Relaxed structures from a DFT study of Hf(OiPr)4 adsorbed on amorphous Al2O3 with 7.2 OH per nm²

They can include metastable forms and reference structures, such as a clean host or a free molecule. Learned potentials proposed many of the starting structures, and made any amorphous part.

A slab (Al72H28O122), relaxed in r2SCAN+rVV10 with the first 104 atoms held:
222
Lattice="14.9465 0 0 -0.4733 14.8365 0 0 0 29" pbc="T T F"
H 10.179 3.767 5
H 2.469 11.185 5
H 1.038 0.044 5.199
H 8.275 7.462 5.199
H 3.041 3.541 5.731
H 10.277 10.959 5.731
O 0.355 0.411 5.761
O 10.582 3.503 5.829
O 7.592 7.829 5.761
O 2.872 10.921 5.829
H 12.92 3.476 6.071
H 5.21 10.895 6.071
O 3.419 3.941 6.52
O 10.655 11.36 6.52
H 5.532 0.909 6.611
H 12.769 8.327 6.611
O 12.959 4.206 6.703
H 6.51 6.627 6.696
O 5.249 11.624 6.703
H 13.746 14.045 6.696
O 0.907 3.279 6.923
O 9.609 5.759 6.856
O 8.144 10.697 6.923
O 1.899 13.177 6.856
O 2.869 1.349 7.008
O 5.553 1.782 7.013
O 10.105 8.767 7.008
O 12.79 9.2 7.013
O 9.796 0.95 7.106
Al 0.861 1.464 7.097
Al 9.611 2.621 7.104
O 7.967 3.343 7.13
Al 11.228 4.802 7.081
O 2.086 8.368 7.106
Al 8.097 8.883 7.097
Al 1.901 10.039 7.104
O 0.257 10.761 7.13
Al 3.518 12.22 7.081
O 6.423 5.827 7.281
O 13.659 13.245 7.281
Al 8.091 5.105 7.485
Al 0.382 12.523 7.485
Al 4.02 2.601 7.626
O 11.853 6.381 7.639
Al 11.257 10.019 7.626
O 4.143 13.8 7.639
O 14.057 1.818 7.656
O 6.348 9.236 7.656
Al 2.06 4.405 7.78
Al 10.14 7.227 7.85
Al 9.296 11.824 7.78
Al 2.43 14.646 7.85
Al 14.329 3.701 7.858
Al 6.62 11.12 7.858
O 3.364 5.818 8.201
O 10.601 13.236 8.201
Al 6.812 2.434 8.336
O 10.482 3.667 8.326
Al 14.049 9.853 8.336
O 2.772 11.086 8.326
Al 10.332 0.011 8.432
O 1.192 0.202 8.424
Al 2.622 7.429 8.432
O 8.428 7.62 8.424
O 5.396 3.583 8.509
O 0.506 5.039 8.528
Al 5.085 5.312 8.5
O 12.633 11.001 8.509
O 7.743 12.458 8.528
Al 12.322 12.73 8.5
O 2.82 3.28 8.972
O 10.057 10.698 8.972
Al 12.64 7.015 9.114
Al 4.93 14.433 9.114
O 6.635 0.832 9.174
Al 13.199 1.683 9.16
O 8.344 5.219 9.245
O 13.872 8.251 9.174
Al 5.489 9.102 9.16
O 0.634 12.637 9.245
O 11.574 0.961 9.329
O 3.864 8.38 9.329
O 13.266 3.426 9.36
O 5.556 10.844 9.36
O 3.74 0.205 9.503
O 10.977 7.623 9.503
O 8.234 2.634 9.619
O 0.524 10.053 9.619
Al 7.493 6.851 9.739
O 1.411 7.275 9.674
Al -0.216 14.27 9.739
O 8.648 14.694 9.674
Al 9.451 3.925 9.782
Al 1.741 11.344 9.782
O 5.783 6.028 9.955
O 13.02 13.446 9.955
O 13.334 5.786 10.122
O 5.624 13.205 10.122
Al 0.323 5.853 10.183
Al 7.559 13.271 10.183
O 14.385 0.993 10.252
O 6.675 8.411 10.252
Al 7.978 1.094 10.604
Al 0.268 8.512 10.604
Al 2.661 3.553 10.642
Al 9.896 10.971 10.642
Al 12.512 4.328 10.7
Al 4.802 11.746 10.702
O 10.707 4.463 10.953
O 2.997 11.884 10.952
Al 2.941 0.41 11.087
Al 11.052 0.922 11.084
Al 10.177 7.829 11.088
Al 3.34 8.341 11.084
O 1.124 4.374 11.191
O 8.62 6.932 11.21
O 8.361 11.794 11.192
O 0.909 14.354 11.215
O 4.004 4.338 11.499
O 11.238 11.758 11.5
O 9.552 1.701 11.57
O 2.819 2.098 11.575
O 0.146 6.919 11.621
O 1.84 9.118 11.57
O 10.057 9.517 11.576
O 7.383 14.339 11.622
O 12.367 2.047 11.664
Al 5.186 5.751 11.689
O 4.654 9.465 11.661
Al 12.42 13.168 11.686
O 6.639 1.697 11.77
O 13.87 9.111 11.765
Al 13.957 1.24 11.899
Al 6.245 8.66 11.898
O 3.727 6.922 12.063
O 10.962 14.341 12.064
O 11.378 7.187 12.178
O 3.672 14.611 12.176
O 6.646 4.769 12.324
O 13.878 12.187 12.322
O 12.705 4.532 12.511
O 6.234 7.068 12.532
O 4.994 11.955 12.512
O 13.466 14.485 12.53
Al 7.822 6.292 12.712
Al 0.106 13.702 12.709
Al 5.426 0.785 12.78
Al 6.65 3.111 12.833
Al 10.84 4.872 12.808
Al 12.659 8.204 12.781
Al 13.884 10.527 12.826
Al 3.129 12.286 12.811
Al 0.685 3.844 12.872
Al 7.919 11.261 12.874
O 14.497 2.502 12.972
Al 3.675 3.432 13.043
O 6.779 9.927 12.963
Al 10.906 10.847 13.043
Al 9.486 2.057 13.313
O 9.112 5.166 13.343
Al 0.342 6.88 13.326
Al 1.776 9.478 13.316
O 1.401 12.583 13.338
Al 7.579 14.296 13.327
O 5.063 2.45 13.502
Al 12.557 2.797 13.461
O 10.799 3.18 13.533
O 12.298 9.87 13.495
Al 4.848 10.214 13.462
O 3.092 10.597 13.526
H 8.693 4.256 13.659
H 0.985 11.673 13.666
O 8.081 2.931 13.8
O 2.06 3.122 13.781
O 0.111 5.204 13.806
O 0.367 10.351 13.789
O 9.292 10.539 13.787
O 7.348 12.623 13.808
O 9.502 0.334 13.883
O 3.969 5.082 13.905
Al 3.506 6.982 13.934
O 13.626 7.217 13.917
O 8.57 7.465 13.923
O 1.791 7.753 13.879
O 11.193 12.499 13.907
Al 10.745 14.4 13.935
O 5.918 14.638 13.92
O 1.301 0.029 13.951
Al 13.166 5.439 14.093
Al 5.452 12.857 14.098
O 12.313 1.102 14.174
O 4.601 8.518 14.174
O 11.39 5.756 14.341
O 3.678 13.18 14.342
Al 1.524 1.639 14.64
Al 8.767 9.059 14.654
O 13.113 3.796 14.942
H 4.018 5.031 14.877
Al 9.867 6.519 14.865
O 5.406 11.214 14.94
H 11.231 12.444 14.879
Al 2.148 13.918 14.87
H 12.671 0.979 15.062
H 4.934 8.402 15.072
H 13.918 3.407 15.343
O 3.026 0.882 15.352
O 10.271 8.3 15.367
H 6.206 10.827 15.351
O 3.592 6.665 15.689
O 10.85 14.088 15.694
O 0.317 2.184 15.77
O 7.574 9.606 15.79
H 3.713 1.214 15.929
H 10.845 8.585 16.077
O 9.175 5.867 16.292
H 3.059 7.18 16.292
O 1.567 13.135 16.277
H 10.299 14.586 16.296
H 9.3 4.95 16.529
H 7.414 9.087 16.58
H 0.697 13.282 16.642
H 0.343 1.904 16.685

The free adsorbate (C12H28HfO4), relaxed in r2SCAN+rVV10:
45
C12H28HfO4
Hf -0.03 0.073 -0.469
C -2.682 2.216 1.511
C -1.246 1.961 1.936
C -1.163 1.132 3.207
O -0.554 1.308 0.902
H -3.227 2.763 2.283
H -3.191 1.266 1.332
H -2.709 2.797 0.588
H -0.749 2.927 2.109
H -1.654 0.168 3.053
H -1.653 1.642 4.039
H -0.122 0.948 3.475
C -2.364 -2.617 -2.019
C -2.637 -1.123 -2.083
C -3.916 -0.745 -1.353
O -1.556 -0.417 -1.532
H -1.438 -2.857 -2.544
H -3.179 -3.184 -2.473
H -2.259 -2.93 -0.977
H -2.73 -0.822 -3.136
H -4.069 0.334 -1.388
H -3.85 -1.05 -0.306
H -4.782 -1.235 -1.802
C 2.871 -2.476 0.423
C 1.495 -2.41 1.065
C 1.564 -2.007 2.529
O 0.688 -1.499 0.363
H 3.359 -1.501 0.489
H 2.787 -2.747 -0.63
H 3.5 -3.214 0.924
H 1.02 -3.399 0.99
H 2.032 -1.024 2.621
H 0.562 -1.951 2.956
H 2.15 -2.726 3.105
C 3.67 1.191 -1.692
C 2.307 1.739 -2.083
C 2.092 3.154 -1.57
O 1.301 0.895 -1.586
H 3.783 0.166 -2.045
H 3.774 1.195 -0.604
H 4.472 1.798 -2.118
H 2.228 1.742 -3.179
H 1.105 3.518 -1.859
H 2.845 3.835 -1.97
H 2.155 3.166 -0.479
